Relaxed surfaces of Ba2ZrO4 (I4/mmm)

Miller indices refer to the conventional cell with roughly a = 4.2 Å, c = 13.6 Å. A slab's termination, or an adsorbate's site, needn't be the most stable one. Unless it was free, the lattice is the bulk crystal's, which may come from another functional.

A (001) slab with H2O added as an adsorbate (Ba8H2O17Zr4), relaxed in r2SCAN with the first 18 atoms held:
31
Lattice="4.1958 4.1958 0 -4.1958 4.1958 0 0 0 26.7739" pbc="T T F"
O 0 0 6.682
O 0 4.196 6.682
Ba -2.098 2.098 6.798
Ba 2.098 2.098 6.798
Zr 0 0 8.745
O 0 2.098 8.747
O -2.098 4.196 8.747
Zr 0 4.196 8.745
O 2.098 4.196 8.747
O 0 6.294 8.747
Ba -2.098 2.098 10.766
Ba 2.098 2.098 10.766
O 0 0 10.891
O 0 4.196 10.891
O -2.098 2.098 13.382
O 2.098 2.098 13.382
Ba 0 0 13.507
Ba 0 4.196 13.507
Zr -2.077 2.097 15.509
Zr 2.078 2.097 15.509
O -2.121 4.196 15.514
O 2.121 4.196 15.514
O 0 6.275 15.477
O 0 2.126 15.55
Ba 0 4.369 17.515
Ba 0.001 8.209 17.52
O -2.003 6.292 17.598
O 2.002 6.293 17.596
H -0.855 2.095 18.607
H 0.837 2.095 18.62
O -0.012 2.094 19.171

A (001) slab with H2O added as an adsorbate (Ba8H2O17Zr4), relaxed in r2SCAN with the first 18 atoms held:
31
Lattice="4.1958 4.1958 0 -4.1958 4.1958 0 0 0 26.7739" pbc="T T F"
O 0 0 6.682
O 0 4.196 6.682
Ba -2.098 2.098 6.798
Ba 2.098 2.098 6.798
Zr 0 0 8.745
O 0 2.098 8.747
O -2.098 4.196 8.747
Zr 0 4.196 8.745
O 2.098 4.196 8.747
O 0 6.294 8.747
Ba -2.098 2.098 10.766
Ba 2.098 2.098 10.766
O 0 0 10.891
O 0 4.196 10.891
O -2.098 2.098 13.382
O 2.098 2.098 13.382
Ba 0 0 13.507
Ba 0 4.196 13.507
O 0.012 6.297 15.356
Zr 2.059 6.295 15.428
O -2.1 4.18 15.531
O 2.093 4.213 15.531
Zr -2.088 6.295 15.562
O -0.031 2.097 15.665
O -1.799 6.294 17.542
Ba -0.047 4.188 17.604
Ba 4.149 4.206 17.604
O 1.71 6.294 17.644
H -1.839 2.101 18.41
O -0.503 2.102 19.267
H -0.545 2.102 20.225
